Relaxed structures from a DFT study of S on Si's site next to interstitial Cl in Si (Fd-3m)

They can include metastable forms, forms that only their symmetry keeps from distorting, and reference structures, such as a clean host or a free molecule. Many lattices were held, and may come from another functional. Learned potentials proposed many of the starting structures, and made any amorphous part.

A supercell with the defect (1 Cl, 1 S and 215 Si atoms, charge +1), relaxed in r2SCAN:
217
Lattice="16.3327 0 0 0 0 16.3327 0 -16.3327 0" pbc="T T T"
Si 0.657 -4.715 0.617
Si 3.358 -2.017 0.617
Si 6.121 -15.651 0.681
Si 11.511 -15.62 0.717
Si 3.385 -12.947 0.676
Si 8.818 -12.912 0.688
Si 14.257 -12.875 0.715
Si 0.678 -10.204 0.683
Si 6.112 -10.207 0.677
Si 11.551 -10.182 0.687
Si 3.403 -7.487 0.673
Si 8.846 -7.475 0.676
Si 14.291 -7.482 0.68
Si 6.128 -4.764 0.672
Si 11.584 -4.749 0.674
Si 8.842 -2.04 0.684
Si 0.616 -15.485 0.846
Si 14.101 -1.975 0.868
Si 4.754 -14.294 2.038
Si 2.033 -11.569 2.042
Si 7.465 -11.557 2.05
Si 4.757 -8.845 2.041
Si 10.197 -8.827 2.048
Si 15.651 -8.839 2.041
Si 2.038 -6.087 2.001
Si 7.486 -6.117 2.04
Si 12.933 -6.115 2.037
Si 4.729 -3.398 2
Si 10.208 -3.395 2.042
Si 15.637 -3.35 2.024
Si 1.991 -0.67 2.024
Si 7.479 -0.678 2.041
Si 10.163 -14.264 2.068
Si 12.902 -11.526 2.069
Si 15.595 -14.162 2.172
Si 12.783 -0.622 2.189
Si 3.385 -15.657 3.385
Si 8.818 -15.646 3.421
Si 6.108 -12.927 3.405
Si 11.551 -12.915 3.419
Si 3.4 -10.21 3.396
Si 8.839 -10.201 3.404
Si 14.282 -10.18 3.42
Si 0.681 -7.464 3.379
Si 6.126 -7.486 3.392
Si 11.566 -7.471 3.403
Si 3.396 -4.755 3.387
Si 8.848 -4.762 3.396
Si 14.295 -4.748 3.385
Si 0.667 -2.03 3.411
Si 6.102 -2.04 3.379
Si 14.253 -15.618 3.461
Si 0.673 -12.857 3.476
Si 11.486 -2.04 3.486
Si 2.04 -8.841 4.744
Si 4.765 -6.123 4.743
Si 7.481 -3.397 4.744
Si 4.753 -0.677 4.75
Si 2.034 -14.289 4.762
Si 7.466 -14.282 4.773
Si 12.901 -14.263 4.809
Si 4.755 -11.566 4.765
Si 10.195 -11.557 4.775
Si 15.633 -11.525 4.807
Si 7.483 -8.842 4.763
Si 12.92 -8.826 4.773
Si 10.206 -6.115 4.763
Si 15.651 -6.114 4.75
Si 2.039 -3.398 4.755
Si 12.929 -3.396 4.763
Si 10.158 -0.665 4.812
Si 15.64 -0.668 4.774
Si 6.113 -15.656 6.125
Si 0.678 -15.648 6.128
Si 3.401 -12.936 6.122
Si 8.839 -12.929 6.132
Si 0.686 -10.198 6.135
Si 6.126 -10.212 6.121
Si 11.566 -10.202 6.132
Si 3.414 -7.497 6.101
Si 8.852 -7.487 6.12
Si 14.295 -7.476 6.124
Si 0.684 -4.767 6.114
Si 6.137 -4.772 6.102
Si 11.575 -4.764 6.121
Si 3.406 -2.043 6.114
Si 8.832 -2.047 6.139
Si 14.287 -2.041 6.129
Si 11.55 -15.647 6.153
Si 14.282 -12.912 6.154
Si 4.758 -14.29 7.485
Si 10.197 -14.284 7.506
Si 15.651 -14.29 7.493
Si 2.04 -11.587 7.489
Si 7.483 -11.569 7.49
Si 12.921 -11.558 7.507
Si 4.768 -8.854 7.477
Si 15.65 -8.859 7.473
Si 10.208 -8.844 7.489
Si 2.052 -6.143 7.454
Si 7.496 -6.126 7.476
Si 12.931 -6.119 7.484
Si 4.785 -3.409 7.455
Si 10.226 -3.401 7.488
Si 15.656 -3.407 7.476
Si 2.048 -0.681 7.476
Si 7.496 -0.676 7.475
Si 12.93 -0.68 7.492
Si 3.405 -15.659 8.843
Si 6.127 -12.941 8.847
Si 3.414 -10.232 8.836
Si 8.852 -10.213 8.847
Si 0.704 -7.531 8.801
Si 6.14 -7.499 8.833
Si 11.58 -7.49 8.846
Si 3.435 -4.794 8.796
Si 8.872 -4.774 8.836
Si 14.3 -4.767 8.841
Si 0.697 -2.056 8.828
Si 6.17 -2.061 8.803
Si 8.847 -15.659 8.859
Si 14.291 -15.653 8.85
Si 0.682 -12.953 8.869
Si 11.567 -12.931 8.863
Si 14.296 -10.209 8.859
Si 11.593 -2.047 8.867
Si 15.648 -6.206 10.125
Si 2.083 -3.438 10.139
Si 4.847 -0.672 10.126
Si 2.041 -14.33 10.243
Si 7.488 -14.292 10.215
Si 12.934 -14.296 10.218
Si 4.767 -11.589 10.208
Si 10.207 -11.57 10.217
Si 15.653 -11.582 10.219
Si 2.053 -8.878 10.188
Si 7.496 -8.855 10.205
Si 12.932 -8.849 10.215
Si 4.783 -6.141 10.19
Si 10.229 -6.128 10.206
Si 7.518 -3.411 10.187
Si 12.972 -3.403 10.241
Si 10.223 -0.683 10.216
Si 15.665 -0.693 10.187
Si 0.736 -4.906 11.423
Si 3.548 -2.091 11.423
Si 3.436 -7.536 11.537
Si 6.177 -4.795 11.537
Si 0.658 -15.715 11.613
Si 6.129 -15.661 11.569
Si 11.586 -15.662 11.585
Si 3.397 -12.945 11.578
Si 8.851 -12.939 11.572
Si 14.298 -12.95 11.585
Si 0.685 -10.218 11.566
Si 6.138 -10.232 11.56
Si 11.577 -10.215 11.571
Si 8.872 -7.499 11.56
Si 14.301 -7.49 11.568
Si 11.585 -4.759 11.575
Si 8.858 -2.046 11.566
Si 14.353 -2.02 11.612
Si 15.745 -3.551 12.779
Si 2.192 -0.768 12.78
Si 4.731 -14.331 12.934
Si 10.211 -14.293 12.937
Si 2.041 -11.575 12.933
Si 7.483 -11.588 12.933
Si 12.932 -11.573 12.938
Si 4.785 -8.877 12.921
Si 15.657 -8.855 12.925
Si 10.228 -8.846 12.93
Si 2.082 -6.191 12.889
Si 7.518 -6.145 12.921
Si 12.972 -6.09 12.931
Si 4.833 -3.438 12.889
Si 10.216 -3.402 12.931
Si 7.497 -0.684 12.924
Si 15.644 -14.309 12.979
Si 12.947 -0.674 12.98
S 1.553 -2.895 13.418
Si 3.549 -4.906 14.235
Si 3.358 -15.715 14.316
Si 8.842 -15.649 14.294
Si 6.103 -12.953 14.292
Si 0.669 -12.921 14.302
Si 11.498 -12.861 14.297
Si 3.407 -10.217 14.289
Si 8.837 -10.199 14.286
Si 14.288 -10.205 14.293
Si 0.697 -7.501 14.275
Si 6.17 -7.53 14.271
Si 11.593 -7.467 14.288
Si 8.857 -4.769 14.287
Si 14.352 -4.716 14.315
Si 6.144 -2.057 14.275
Si 11.557 -2.032 14.303
Si 14.128 -15.49 14.354
Cl 16.33 -1.488 14.984
Si 2.048 -8.854 15.649
Si 15.665 -6.142 15.639
Si 2.193 -3.55 15.558
Si 7.497 -3.408 15.648
Si 4.785 -0.692 15.64
Si 1.993 -14.307 15.661
Si 7.479 -14.29 15.653
Si 12.803 -14.165 15.709
Si 4.754 -11.581 15.654
Si 15.64 -11.559 15.664
Si 10.166 -11.528 15.668
Si 7.499 -8.859 15.655
Si 12.93 -8.841 15.652
Si 4.845 -6.204 15.658
Si 10.221 -6.117 15.65
Si 12.944 -3.35 15.665
Si 10.197 -0.669 15.664
Si 15.186 -0.23 16.119

A supercell with the defect (1 Cl, 1 S and 63 Si atoms, charge +1), relaxed in r2SCAN:
65
Lattice="10.8884 0 0 0 0 10.8885 0 -10.8885 0" pbc="T T T"
Si 0.661 -4.717 0.624
Si 3.379 -2.021 0.617
Si 6.085 -10.182 0.705
Si 3.388 -7.489 0.658
Si 8.832 -7.445 0.696
Si 6.142 -4.749 0.659
Si 0.65 -10.09 0.778
Si 8.64 -1.975 0.885
Si 4.731 -8.822 2.046
Si 2.035 -6.107 1.995
Si 7.477 -6.089 2.048
Si 4.754 -3.396 1.997
Si 10.192 -3.351 2.017
Si 2.014 -0.678 2.006
Si 10.173 -8.773 2.105
Si 7.344 -0.623 2.184
Si 3.398 -10.232 3.38
Si 8.823 -10.181 3.442
Si 0.698 -7.482 3.406
Si 6.129 -7.483 3.397
Si 3.425 -4.784 3.35
Si 8.867 -4.749 3.384
Si 6.083 -2.068 3.446
Si 0.688 -2.044 3.383
Si 10.198 -6.165 4.711
Si 4.779 -6.128 4.749
Si 2.08 -3.418 4.693
Si 4.795 -0.666 4.733
Si 10.219 -0.679 4.738
Si 2.05 -8.887 4.762
Si 7.48 -8.823 4.796
Si 7.532 -3.398 4.774
Si 0.742 -4.879 5.988
Si 3.509 -2.075 6.018
Si 0.661 -10.255 6.148
Si 6.148 -10.233 6.131
Si 3.434 -7.536 6.096
Si 8.87 -7.492 6.138
Si 6.177 -4.785 6.104
Si 8.912 -2.023 6.148
Si 10.3 -3.536 7.334
Si 2.087 -6.176 7.439
Si 4.832 -3.419 7.447
Si 2.172 -0.731 7.358
Si 4.769 -8.886 7.48
Si 10.222 -8.857 7.509
Si 7.535 -6.108 7.492
Si 7.52 -0.682 7.513
S 1.557 -2.837 7.971
Si 0.697 -7.479 8.829
Si 6.124 -7.481 8.831
Si 3.538 -4.879 8.785
Si 6.141 -2.046 8.838
Si 3.38 -10.253 8.868
Si 8.748 -10.092 8.877
Si 8.905 -4.717 8.866
Cl 10.756 -1.803 9.67
Si 2.194 -3.536 10.119
Si 2.018 -8.853 10.194
Si 7.423 -8.775 10.243
Si 4.816 -6.164 10.217
Si 10.219 -6.13 10.197
Si 7.508 -3.351 10.221
Si 4.79 -0.68 10.198
Si 9.769 -0.294 10.647

A supercell with the defect (1 Cl, 1 S and 63 Si atoms, charge +1), relaxed in HSE06:
65
Lattice="10.8884 0 0 0 0 10.8885 0 -10.8885 0" pbc="T T T"
Si 0.66 -4.716 0.625
Si 3.38 -2.02 0.616
Si 6.087 -10.182 0.704
Si 3.391 -7.485 0.658
Si 8.834 -7.448 0.693
Si 6.143 -4.75 0.658
Si 0.657 -10.098 0.769
Si 8.634 -1.971 0.892
Si 4.734 -8.82 2.044
Si 2.035 -6.104 1.994
Si 7.48 -6.091 2.046
Si 4.754 -3.397 1.996
Si 10.19 -3.349 2.018
Si 2.018 -0.679 2.008
Si 10.177 -8.78 2.097
Si 7.337 -0.62 2.191
Si 3.401 -10.23 3.378
Si 8.824 -10.181 3.44
Si 0.699 -7.484 3.401
Si 6.13 -7.482 3.396
Si 3.423 -4.781 3.353
Si 8.869 -4.751 3.384
Si 6.079 -2.071 3.45
Si 0.688 -2.044 3.384
Si 10.202 -6.165 4.709
Si 4.78 -6.125 4.748
Si 2.078 -3.414 4.697
Si 4.793 -0.667 4.735
Si 10.219 -0.677 4.736
Si 2.053 -8.883 4.758
Si 7.482 -8.821 4.793
Si 7.533 -3.399 4.774
Si 0.741 -4.874 5.992
Si 3.503 -2.071 6.023
Si 0.662 -10.248 6.143
Si 6.149 -10.231 6.127
Si 3.434 -7.531 6.094
Si 8.87 -7.489 6.137
Si 6.175 -4.782 6.106
Si 8.912 -2.021 6.146
Si 10.303 -3.529 7.341
Si 2.087 -6.17 7.44
Si 4.828 -3.415 7.448
Si 2.169 -0.721 7.36
Si 4.77 -8.883 7.476
Si 10.224 -8.852 7.505
Si 7.535 -6.105 7.492
Si 7.519 -0.682 7.509
S 1.554 -2.826 7.974
Si 0.698 -7.476 8.828
Si 6.128 -7.483 8.829
Si 3.535 -4.874 8.785
Si 6.141 -2.046 8.838
Si 3.385 -10.247 8.868
Si 8.759 -10.102 8.87
Si 8.902 -4.716 8.869
Cl 10.712 -1.891 9.714
Si 2.187 -3.53 10.115
Si 2.023 -8.848 10.193
Si 7.432 -8.782 10.238
Si 4.819 -6.164 10.213
Si 10.22 -6.129 10.197
Si 7.508 -3.348 10.223
Si 4.791 -0.678 10.197
Si 9.778 -0.308 10.639

A supercell with the defect (1 Cl, 1 S and 63 Si atoms, charge +1), relaxed in PBEsol:
65
Lattice="10.8884 0 0 0 0 10.8885 0 -10.8885 0" pbc="T T T"
Si 0.658 -4.71 0.626
Si 3.38 -2.018 0.615
Si 6.089 -10.179 0.703
Si 3.388 -7.48 0.66
Si 8.834 -7.449 0.693
Si 6.143 -4.748 0.659
Si 0.667 -10.106 0.756
Si 8.624 -1.972 0.901
Si 4.734 -8.816 2.043
Si 2.031 -6.099 1.994
Si 7.479 -6.09 2.047
Si 4.751 -3.397 1.993
Si 10.187 -3.346 2.018
Si 2.021 -0.681 2.008
Si 10.178 -8.789 2.087
Si 7.326 -0.615 2.201
Si 3.405 -10.232 3.376
Si 8.823 -10.178 3.438
Si 0.7 -7.489 3.395
Si 6.13 -7.48 3.397
Si 3.42 -4.778 3.354
Si 8.87 -4.751 3.383
Si 0.687 -2.043 3.383
Si 6.076 -2.081 3.455
Si 10.201 -6.169 4.706
Si 4.778 -6.12 4.748
Si 2.075 -3.41 4.7
Si 4.791 -0.669 4.737
Si 10.219 -0.675 4.732
Si 2.057 -8.883 4.755
Si 7.482 -8.818 4.794
Si 7.538 -3.4 4.777
Si 0.74 -4.872 5.991
Si 3.494 -2.066 6.031
Si 0.659 -10.24 6.138
Si 6.152 -10.233 6.125
Si 3.435 -7.528 6.093
Si 8.868 -7.485 6.139
Si 6.174 -4.779 6.107
Si 8.916 -2.02 6.148
Si 10.301 -3.523 7.35
Si 2.088 -6.165 7.439
Si 4.825 -3.411 7.449
Si 2.161 -0.702 7.367
Si 4.774 -8.883 7.472
Si 10.227 -8.846 7.501
Si 7.535 -6.101 7.493
Si 7.52 -0.685 7.507
S 1.574 -2.82 7.954
Si 0.699 -7.469 8.827
Si 6.133 -7.487 8.827
Si 3.537 -4.872 8.788
Si 6.141 -2.044 8.839
Si 3.389 -10.238 8.87
Si 8.772 -10.111 8.86
Si 8.9 -4.712 8.871
Cl 10.692 -1.973 9.733
Si 2.181 -3.521 10.116
Si 2.026 -8.841 10.189
Si 7.442 -8.79 10.237
Si 4.823 -6.167 10.216
Si 10.218 -6.127 10.199
Si 7.506 -3.346 10.226
Si 4.794 -0.676 10.197
Si 9.782 -0.323 10.635

A supercell with the defect (1 Cl, 1 S and 63 Si atoms, charge +1), relaxed in RPBE:
65
Lattice="10.8884 0 0 0 0 10.8885 0 -10.8885 0" pbc="T T T"
Si 0.659 -4.715 0.628
Si 3.381 -2.02 0.618
Si 6.087 -10.181 0.703
Si 3.389 -7.484 0.659
Si 8.834 -7.449 0.693
Si 6.143 -4.749 0.659
Si 0.664 -10.099 0.764
Si 8.629 -1.975 0.897
Si 4.733 -8.819 2.044
Si 2.033 -6.104 1.995
Si 7.479 -6.091 2.047
Si 4.753 -3.397 1.995
Si 10.189 -3.35 2.02
Si 2.019 -0.68 2.008
Si 10.177 -8.783 2.094
Si 7.332 -0.618 2.196
Si 3.402 -10.231 3.377
Si 8.824 -10.18 3.439
Si 0.7 -7.485 3.4
Si 6.13 -7.482 3.397
Si 3.423 -4.781 3.352
Si 8.869 -4.751 3.384
Si 0.688 -2.043 3.383
Si 6.078 -2.078 3.453
Si 10.199 -6.167 4.708
Si 4.779 -6.124 4.749
Si 2.078 -3.413 4.697
Si 4.794 -0.665 4.734
Si 10.219 -0.677 4.734
Si 2.054 -8.883 4.757
Si 7.482 -8.82 4.794
Si 7.535 -3.4 4.776
Si 0.74 -4.874 5.989
Si 3.501 -2.068 6.024
Si 0.66 -10.242 6.139
Si 6.15 -10.231 6.127
Si 3.435 -7.53 6.094
Si 8.869 -7.487 6.138
Si 6.175 -4.782 6.106
Si 8.911 -2.021 6.146
Si 10.295 -3.529 7.342
Si 2.087 -6.168 7.439
Si 4.828 -3.414 7.448
Si 2.169 -0.703 7.359
Si 4.771 -8.883 7.476
Si 10.225 -8.849 7.503
Si 7.534 -6.105 7.494
Si 7.519 -0.683 7.508
S 1.572 -2.822 7.956
Si 0.698 -7.472 8.827
Si 6.129 -7.484 8.828
Si 3.538 -4.875 8.786
Si 6.141 -2.045 8.838
Si 3.387 -10.241 8.869
Si 8.763 -10.102 8.863
Si 8.899 -4.716 8.869
Cl 10.712 -1.916 9.714
Si 2.188 -3.53 10.124
Si 2.024 -8.845 10.19
Si 7.434 -8.785 10.239
Si 4.82 -6.167 10.217
Si 10.218 -6.129 10.198
Si 7.505 -3.35 10.224
Si 4.791 -0.678 10.197
Si 9.773 -0.305 10.644
